Relaxed point defects in Zr5N4C (Cmcm)

Each is one defect in a periodic cell, named by the atoms that it adds and removes. Nearby atoms may have rearranged, and its site needn't be the most stable one. Unless it was free, the lattice is the bulk crystal's, which may come from another functional.

Cu in place of one Zr atom (C12CuN48Zr59), relaxed in r2SCAN:
120
Lattice="9.718 0 0 0 0 -10.8078 -24.2949 14.0198 0" pbc="T T T"
Zr -14.577 8.421 -10.795
Zr -11.337 8.436 -10.778
Zr -8.099 8.436 -10.778
Zr -16.188 11.218 -10.767
Zr -12.966 11.218 -10.767
Zr -9.718 11.214 -10.778
Zr -14.577 14.004 -10.782
N -22.618 13.175 -9.557
N -16.253 13.175 -9.557
N 0 1.806 -9.487
N 3.235 1.85 -9.51
N 6.483 1.85 -9.51
N -8.101 4.676 -9.515
N -4.859 4.684 -9.516
N -1.617 4.676 -9.515
N -9.718 7.451 -9.518
N -6.48 7.454 -9.525
N -3.238 7.454 -9.525
C -14.577 10.243 -9.535
C -17.803 10.313 -9.496
C -11.351 10.313 -9.496
N -19.436 13.111 -9.53
Zr 1.658 0.923 -8.106
Zr 4.859 0.948 -8.106
Zr 8.06 0.923 -8.106
Zr -3.236 3.728 -8.106
Zr 0 3.706 -8.106
Zr 3.236 3.728 -8.106
Zr -8.105 6.51 -8.106
Zr -4.859 6.507 -8.106
Zr -1.613 6.51 -8.106
Zr -12.955 9.305 -8.106
Zr -9.718 9.34 -8.106
Zr -6.481 9.305 -8.106
Cu -14.577 11.641 -8.106
Zr -21.093 12.223 -8.106
Zr -17.778 12.223 -8.106
N 0 1.806 -6.724
N 3.235 1.85 -6.701
N 6.483 1.85 -6.701
N -8.101 4.676 -6.697
N -4.859 4.684 -6.695
N -1.617 4.676 -6.697
N -9.718 7.451 -6.694
N -6.48 7.454 -6.687
N -3.238 7.454 -6.687
C -14.577 10.243 -6.676
C -17.803 10.313 -6.716
C -11.351 10.313 -6.716
N -19.436 13.111 -6.682
N -22.618 13.175 -6.655
N -16.253 13.175 -6.655
Zr 3.252 0.013 -5.368
Zr 6.466 0.013 -5.368
Zr -4.859 2.827 -5.388
Zr -1.62 2.817 -5.377
Zr 1.62 2.817 -5.377
Zr -6.483 5.594 -5.379
Zr -3.235 5.594 -5.379
Zr 0 5.592 -5.377
Zr -14.577 8.421 -5.417
Zr -11.337 8.436 -5.434
Zr -8.099 8.436 -5.434
Zr -16.188 11.218 -5.444
Zr -12.966 11.218 -5.444
Zr -9.718 11.214 -5.434
Zr -14.577 14.004 -5.43
N 1.617 0.912 -4.122
N 4.859 0.935 -4.103
N 8.101 0.912 -4.122
C -3.237 3.732 -4.105
C 0 3.722 -4.107
C 3.237 3.732 -4.105
N -11.336 6.576 -4.117
N -8.1 6.576 -4.117
N -4.859 6.571 -4.114
N -16.198 9.348 -4.115
N -12.956 9.348 -4.115
N -9.718 9.349 -4.115
N -21.058 12.175 -4.103
N -17.814 12.175 -4.103
N -14.577 12.172 -4.122
Zr 0 1.838 -2.702
Zr 3.233 1.842 -2.702
Zr 6.485 1.842 -2.702
Zr -8.099 4.698 -2.702
Zr -4.859 4.698 -2.702
Zr -1.619 4.698 -2.702
Zr -12.955 7.518 -2.702
Zr -9.718 7.514 -2.702
Zr -6.481 7.518 -2.702
Zr -17.814 10.304 -2.702
Zr -14.577 10.302 -2.702
Zr -11.34 10.304 -2.702
Zr -19.436 13.071 -2.702
Zr -16.195 13.07 -2.702
Zr -12.959 13.07 -2.702
N 1.617 0.912 -1.282
N 4.859 0.935 -1.301
N 8.101 0.912 -1.282
C -3.237 3.732 -1.299
C 0 3.722 -1.297
C 3.237 3.732 -1.299
N -11.336 6.576 -1.287
N -8.1 6.576 -1.287
N -4.859 6.571 -1.29
N -16.198 9.348 -1.289
N -12.956 9.348 -1.289
N -9.718 9.349 -1.289
N -21.058 12.175 -1.301
N -17.814 12.175 -1.301
N -14.577 12.172 -1.282
Zr 3.252 0.013 -0.036
Zr 6.466 0.013 -0.036
Zr -4.859 2.827 -0.016
Zr -1.62 2.817 -0.027
Zr 1.62 2.817 -0.027
Zr -6.483 5.594 -0.025
Zr -3.235 5.594 -0.025
Zr 0 5.592 -0.027

Cu in place of one C atom (C11CuN48Zr60), relaxed in r2SCAN:
120
Lattice="9.718 0 0 0 0 -10.8078 -24.2949 14.0198 0" pbc="T T T"
Zr 3.239 0.019 -10.8
Zr 6.483 0.019 -10.8
Zr -11.334 8.423 -10.783
Zr -8.098 8.423 -10.782
Zr -9.716 11.196 -10.782
N 0.002 1.866 -9.507
N 3.244 1.854 -9.503
N 6.478 1.854 -9.503
N -4.857 4.676 -9.514
N -1.615 4.672 -9.516
N 1.619 4.672 -9.516
N -9.716 7.433 -9.522
N -6.494 7.427 -9.527
N -3.219 7.427 -9.527
C -17.82 10.285 -9.523
C -11.33 10.285 -9.523
N -22.668 13.148 -9.525
N -19.434 13.114 -9.523
N -16.2 13.148 -9.525
Cu -14.575 10.318 -9.231
Zr -1.625 0.99 -8.101
Zr 1.629 0.99 -8.101
Zr 4.861 0.955 -8.102
Zr -3.244 3.727 -8.102
Zr 0.002 3.727 -8.1
Zr 3.248 3.727 -8.102
Zr -8.115 6.49 -8.1
Zr -4.857 6.511 -8.122
Zr -1.599 6.49 -8.1
Zr -9.716 9.311 -8.101
Zr -21.065 12.174 -8.121
Zr -17.803 12.174 -8.121
Zr -14.575 12.407 -8.051
Zr -12.8 9.225 -8.043
Zr -6.632 9.225 -8.043
C -14.575 10.291 -6.84
N 0.002 1.872 -6.694
N 3.248 1.854 -6.701
N 6.475 1.854 -6.701
N -8.094 4.675 -6.688
N -4.857 4.684 -6.696
N -1.62 4.675 -6.688
N -9.716 7.432 -6.674
N -6.474 7.43 -6.674
N -3.24 7.43 -6.674
C -17.827 10.297 -6.683
C -11.322 10.297 -6.683
N -22.657 13.128 -6.672
N -19.434 13.106 -6.693
N -16.211 13.128 -6.672
Zr -16.185 11.199 -5.452
Zr -12.965 11.199 -5.452
Zr 0.002 0.032 -5.389
Zr 3.242 0.003 -5.405
Zr 6.48 0.003 -5.406
Zr -4.857 2.821 -5.373
Zr -1.619 2.826 -5.377
Zr 1.623 2.826 -5.377
Zr -6.475 5.59 -5.374
Zr -3.239 5.59 -5.374
Zr 0.002 5.586 -5.369
Zr -14.575 8.438 -5.45
Zr -11.317 8.415 -5.416
Zr -8.115 8.415 -5.416
Zr -9.716 11.209 -5.42
N 1.623 0.918 -4.116
N 4.861 0.913 -4.12
N 8.099 0.918 -4.116
C -3.237 3.727 -4.102
C 0.002 3.725 -4.099
C 3.241 3.727 -4.101
N -11.335 6.565 -4.109
N -8.096 6.565 -4.109
N -4.857 6.582 -4.121
N -16.19 9.346 -4.117
N -12.96 9.346 -4.117
N -9.716 9.338 -4.101
N -21.063 12.17 -4.107
N -17.804 12.171 -4.107
N -14.575 12.174 -4.111
Zr 0.002 1.834 -2.699
Zr 3.244 1.832 -2.703
Zr 6.478 1.832 -2.703
Zr -8.094 4.69 -2.701
Zr -4.857 4.687 -2.696
Zr -1.62 4.69 -2.701
Zr -12.951 7.509 -2.705
Zr -9.716 7.51 -2.699
Zr -6.481 7.509 -2.705
Zr -17.813 10.291 -2.707
Zr -14.575 10.293 -2.685
Zr -11.337 10.291 -2.707
Zr -19.434 13.075 -2.698
Zr -16.19 13.075 -2.708
Zr -12.96 13.075 -2.708
N 1.626 0.919 -1.286
N 4.861 0.917 -1.284
N 8.096 0.919 -1.286
C -3.237 3.722 -1.301
C 0.002 3.725 -1.301
C 3.241 3.722 -1.301
N -4.857 6.543 -1.303
N -11.334 6.563 -1.29
N -8.098 6.563 -1.29
N -12.943 9.334 -1.298
N -9.716 9.339 -1.297
N -6.489 9.334 -1.298
N -21.04 12.184 -1.313
N -17.827 12.184 -1.313
N -14.575 12.189 -1.309
Zr -4.857 8.334 -0.066
Zr -16.269 11.25 -0.08
Zr -12.881 11.25 -0.08
Zr 0.002 0.009 -0.008
Zr -4.857 2.818 -0.026
Zr -1.616 2.822 -0.027
Zr 1.62 2.822 -0.027
Zr -6.489 5.579 -0.02
Zr -3.225 5.579 -0.02
Zr 0.002 5.589 -0.034

Cu in place of one N atom (C12CuN47Zr60), relaxed in r2SCAN:
120
Lattice="9.718 0 0 0 0 -10.8078 -24.2949 14.0198 0" pbc="T T T"
Zr -14.577 8.431 -10.784
Zr -11.335 8.43 -10.785
Zr -8.101 8.43 -10.785
Zr -16.207 11.192 -10.784
Zr -12.947 11.192 -10.784
Zr -9.718 11.195 -10.787
N 3.277 1.827 -9.509
N 6.441 1.827 -9.509
N -8.089 4.731 -9.516
N -4.859 4.686 -9.517
N -1.629 4.731 -9.516
N -9.718 7.468 -9.524
N -6.474 7.458 -9.522
N -3.244 7.458 -9.522
C -17.819 10.286 -9.512
C -14.577 10.293 -9.514
C -11.335 10.286 -9.512
N -22.644 13.077 -9.53
N -19.436 13.087 -9.536
N -16.228 13.077 -9.53
Cu 0 1.871 -9.284
Zr 1.793 0.844 -8.063
Zr 7.925 0.844 -8.063
Zr 4.859 0.927 -8.107
Zr -3.238 3.733 -8.122
Zr 3.238 3.733 -8.122
Zr 0 3.952 -8.061
Zr -4.859 6.518 -8.105
Zr -11.342 6.551 -8.105
Zr -8.093 6.551 -8.105
Zr -12.962 9.333 -8.106
Zr -9.718 9.33 -8.102
Zr -6.474 9.333 -8.106
Zr -21.035 12.159 -8.102
Zr -17.837 12.159 -8.102
Zr -14.577 12.186 -8.13
N 0 1.841 -6.699
N 3.251 1.866 -6.688
N 6.467 1.866 -6.688
N -8.076 4.692 -6.68
N -4.859 4.679 -6.709
N -1.642 4.692 -6.68
N -9.718 7.468 -6.683
N -6.474 7.458 -6.689
N -3.244 7.458 -6.689
C -17.815 10.288 -6.697
C -14.577 10.3 -6.707
C -11.339 10.288 -6.697
N -19.436 13.089 -6.67
N -16.19 13.088 -6.67
N -12.964 13.088 -6.67
Zr 0 0.013 -5.406
Zr -4.859 2.821 -5.382
Zr -1.612 2.815 -5.377
Zr 1.612 2.815 -5.377
Zr -9.718 5.617 -5.35
Zr -6.477 5.594 -5.375
Zr -3.241 5.594 -5.375
Zr -14.577 8.433 -5.432
Zr -11.339 8.434 -5.428
Zr -8.097 8.434 -5.428
Zr -16.195 11.2 -5.429
Zr -12.959 11.2 -5.429
Zr -9.718 11.192 -5.424
Zr -21.038 14.003 -5.384
Zr -17.833 14.003 -5.384
N 1.617 0.911 -4.13
N 4.859 0.906 -4.115
N 8.101 0.911 -4.13
C -3.236 3.727 -4.107
C 0 3.726 -4.109
C 3.236 3.727 -4.107
N -11.339 6.577 -4.115
N -8.097 6.577 -4.115
N -4.859 6.576 -4.118
N -12.957 9.34 -4.111
N -9.718 9.338 -4.108
N -6.479 9.34 -4.111
N -21.053 12.164 -4.099
N -17.819 12.164 -4.099
N -14.577 12.175 -4.107
Zr 0 1.835 -2.678
Zr 3.243 1.832 -2.708
Zr 6.475 1.832 -2.708
Zr -8.101 4.701 -2.707
Zr -4.859 4.701 -2.707
Zr -1.617 4.701 -2.707
Zr -12.96 7.507 -2.706
Zr -9.718 7.508 -2.701
Zr -6.476 7.507 -2.706
Zr -17.814 10.292 -2.705
Zr -14.577 10.282 -2.705
Zr -11.34 10.292 -2.705
Zr -19.436 13.061 -2.702
Zr -16.199 13.062 -2.707
Zr -12.955 13.062 -2.707
N 1.639 0.901 -1.299
N 4.859 0.902 -1.288
N 8.079 0.901 -1.299
C -6.468 3.737 -1.318
C -3.25 3.737 -1.318
C 0 3.731 -1.302
N -11.342 6.58 -1.293
N -8.094 6.58 -1.293
N -4.859 6.58 -1.293
N -12.955 9.336 -1.298
N -9.718 9.337 -1.297
N -6.481 9.336 -1.298
N -14.577 12.132 -1.328
N -21.049 12.161 -1.308
N -17.822 12.161 -1.308
Zr -1.691 2.85 -0.083
Zr 1.691 2.85 -0.083
Zr -14.577 13.933 -0.105
Zr -4.859 2.808 -0.02
Zr -6.48 5.611 -0.029
Zr -3.238 5.611 -0.029
Zr 0 5.593 -0.044
Zr -21.057 14.009 -0.012
Zr -17.815 14.009 -0.012
